Relaxed surfaces of ZnCdSb3As (P21/c)

Miller indices refer to the conventional cell with roughly a = 10.2 Å, b = 8.6 Å, c = 8.8 Å, beta = 102.6°. A slab's termination, or an adsorbate's site, needn't be the most stable one. Unless it was free, the lattice is the bulk crystal's, which may come from another functional.

A (100) slab (8 As, 8 Cd, 24 Sb and 8 Zn atoms), relaxed in r2SCAN:
48
Lattice="8.4976 0 0 0 8.8649 0 0 0 32.1798" pbc="T T F"
As 0.425 1.149 7.188
As 3.823 5.581 7.188
Cd 3.007 1.108 7.681
Cd 1.242 5.541 7.681
Sb 4.292 3.438 8.659
Sb 8.455 7.87 8.659
Sb 0.048 3.222 8.783
Sb 4.2 7.654 8.783
Zn 6.369 3.344 10.293
Zn 6.378 7.776 10.293
Sb 2.229 3.29 10.614
Sb 2.02 7.722 10.614
Sb 6.271 1.123 11.661
Sb 6.476 5.556 11.661
Zn 2.149 1.067 11.999
Zn 2.1 5.5 11.999
Sb 8.431 1.12 13.474
Sb 4.315 5.552 13.474
Sb 4.241 1.06 13.608
Sb 0.008 5.492 13.608
As 7.907 3.277 14.913
As 4.84 7.709 14.913
Cd 5.205 3.342 15.085
Cd 7.541 7.774 15.085
Cd 0.957 3.283 17.095
Cd 3.292 7.716 17.095
As 3.658 3.348 17.267
As 0.591 7.78 17.267
Sb 4.256 1.133 18.571
Sb 8.49 5.565 18.571
Sb 0.066 1.073 18.706
Sb 4.182 5.505 18.706
Zn 6.349 1.125 20.181
Zn 6.397 5.557 20.181
Sb 2.227 1.069 20.519
Sb 2.022 5.501 20.519
Sb 6.477 3.335 21.566
Sb 6.269 7.767 21.566
Zn 2.12 3.281 21.886
Zn 2.129 7.713 21.886
Sb 4.297 3.403 23.397
Sb 8.449 7.835 23.397
Sb 0.043 3.187 23.521
Sb 4.206 7.619 23.521
Cd 5.491 1.084 24.499
Cd 7.255 5.516 24.499
As 8.072 1.043 24.992
As 4.674 5.476 24.992

A (110) slab (8 As, 8 Cd, 24 Sb and 8 Zn atoms), relaxed in r2SCAN:
48
Lattice="8.8649 0 0 -2.2242 13.0483 0 0 0 25.1798" pbc="T T F"
As -1.082 11.564 7.164
Sb 5.691 6.549 7.513
Sb 0.919 6.753 7.544
Zn 3.281 2.645 7.74
Zn 7.824 2.584 7.733
Sb 5.677 13.028 7.715
Sb 3.184 0.023 7.847
Sb 1.101 3.978 7.985
Sb 5.566 3.785 8.123
Cd 3.313 11.541 8.063
Cd 3.334 6.976 9.099
As -1.165 7.175 9.119
Cd -1.148 9.854 9.245
As 3.361 9.622 9.855
Sb 7.728 0.231 10.56
Sb 3.274 0.078 10.691
Sb 1.141 3.822 10.835
Sb 5.483 3.827 10.961
Sb 1.102 10.327 11.043
Sb 5.55 10.495 11.073
As 3.3 5.265 11.284
Cd 7.764 5.589 11.291
Zn 1.079 1.246 11.503
Zn 5.479 1.229 11.467
Zn 1.113 10.229 13.677
Zn 5.578 10.247 13.713
Cd 3.293 5.886 13.889
As 7.757 6.211 13.896
Sb 5.507 0.981 14.107
Sb 1.09 1.149 14.136
Sb 5.574 7.649 14.218
Sb 1.051 7.654 14.345
Sb -1.081 11.397 14.489
Sb 3.329 11.244 14.62
As 7.696 1.854 15.325
Cd 3.34 1.622 15.934
As 3.357 4.3 16.06
Cd 7.723 4.499 16.081
Sb 5.491 7.691 17.056
Cd 5.52 12.983 17.117
Sb 1.091 7.498 17.195
Sb -0.991 11.453 17.333
Zn -1.089 8.83 17.44
Zn 3.233 8.892 17.447
Sb 3.156 11.496 17.465
Sb 1.274 4.722 17.636
Sb 5.366 4.926 17.667
As 1.05 12.96 18.016

A (010) slab (8 As, 8 Cd, 24 Sb and 8 Zn atoms), relaxed in r2SCAN:
48
Lattice="8.8649 0 0 -2.2242 9.9021 0 0 0 31.3824" pbc="T T F"
Sb 3.042 2.67 6.976
Sb 8.005 2.498 7.086
As 1.047 4.155 7.832
Cd 5.532 3.466 8.08
Sb 3.315 0.724 9.039
Sb 7.802 0.694 9.29
Zn 3.284 9.485 9.732
Zn -1.04 9.403 9.78
Cd 1.127 3.991 10.445
As 5.506 3.774 10.844
Sb 3.338 2.371 11.376
Sb 7.721 2.496 11.482
Sb -1.076 7.419 11.458
Sb 3.305 7.567 11.528
As 1.147 6.14 12.061
Cd 5.504 5.91 12.427
Zn 3.294 0.838 13.537
Zn 7.724 0.861 13.544
Sb -1.152 9.38 13.495
Sb 3.298 9.384 13.691
Cd 1.09 5.981 14.749
As 5.559 6.129 15.119
Sb 3.282 2.451 15.647
Sb -1.141 7.549 15.641
Sb 7.782 2.353 15.742
Sb 3.359 7.451 15.735
As 1.081 3.773 16.264
Cd 5.551 3.921 16.634
Sb 3.343 0.518 17.692
Zn -1.083 9.041 17.838
Zn 3.346 9.064 17.846
Sb 7.793 0.522 17.887
Cd 1.137 3.992 18.956
As 5.494 3.762 19.321
Sb 3.336 2.335 19.854
Sb 7.717 2.483 19.925
Sb -1.08 7.406 19.9
Sb 3.303 7.531 20.006
As 1.135 6.128 20.538
Cd 5.514 5.911 20.938
Zn 7.681 0.499 21.602
Zn 3.357 0.417 21.651
Sb -1.161 9.209 22.092
Sb 3.325 9.178 22.344
Cd 1.109 6.436 23.302
As 5.594 5.747 23.55
Sb -1.364 7.404 24.297
Sb 3.598 7.232 24.407

A (210) slab (12 As, 12 Cd, 36 Sb and 12 Zn atoms), relaxed in r2SCAN with the first 40 atoms held:
72
Lattice="8.8649 0 0 -2.2242 19.6694 0 0 0 28.8667" pbc="T T F"
Cd 3.292 14.49 11.508
As -1.095 14.909 11.468
As 7.72 10.051 11.57
Cd 3.332 9.809 11.915
Zn 1.077 3.575 11.969
Zn 5.509 3.587 11.962
Sb 1.117 6.224 12.155
Sb 5.499 6.215 12.275
Sb 5.558 16.082 12.314
Sb 1.075 16.073 12.434
Zn 1.116 18.722 12.62
Zn 5.548 18.71 12.627
Cd -1.14 12.488 12.674
As 3.338 12.246 13.019
As 3.287 7.388 13.121
Cd 7.765 7.808 13.081
Sb -1.104 19.48 13.77
Sb 3.328 19.337 13.853
Sb 5.549 2.442 14.358
Sb 1.067 2.551 14.41
Sb 1.125 12.404 14.457
Sb 5.508 12.513 14.508
Sb 5.505 15.287 15.014
Sb 1.072 15.145 15.097
As 7.77 7.567 15.746
As 7.72 2.709 15.848
Cd 3.292 7.147 15.786
Cd 3.332 2.467 16.193
Zn -1.148 15.902 16.247
Zn 3.285 15.914 16.24
Sb -1.107 18.552 16.433
Sb 5.558 8.739 16.592
Sb 3.275 18.543 16.552
Sb 1.075 8.731 16.712
Zn 1.116 11.38 16.898
Zn 5.548 11.368 16.905
Cd 7.725 5.145 16.952
As 3.338 4.904 17.297
As 3.287 0.046 17.399
Cd 7.765 0.465 17.359
As 1.162 2.651 6.935
Cd 5.557 2.161 7.8
Sb 7.875 3.783 7.964
Sb 3.238 3.751 8.13
As 3.358 19.352 8.639
Cd 1.109 0.645 8.655
Zn 3.292 6.248 8.874
Zn 7.811 6.232 8.855
Sb 1.12 7.402 9.542
Sb 5.55 7.213 9.611
Sb 5.581 10.003 10.019
Sb 1.037 10.148 10.087
Sb 3.435 0.02 10.152
Sb 7.664 0.152 10.205
Sb 7.727 2.961 10.705
Sb 3.3 2.783 10.819
Sb -1.108 12.172 18.048
Sb 3.33 11.994 18.162
Sb 3.393 14.803 18.661
Sb -1.243 14.934 18.715
Sb 1.155 4.807 18.78
Sb 5.476 4.952 18.848
Sb 1.073 7.553 19.324
Sb 5.507 7.742 19.256
Zn 3.246 8.722 20.012
Zn 7.765 8.707 19.993
Cd 1.084 14.31 20.212
As 5.475 15.272 20.228
Sb -1.046 11.203 20.737
Sb 3.182 11.172 20.903
Cd 5.5 12.793 21.067
As 1.03 12.304 21.932
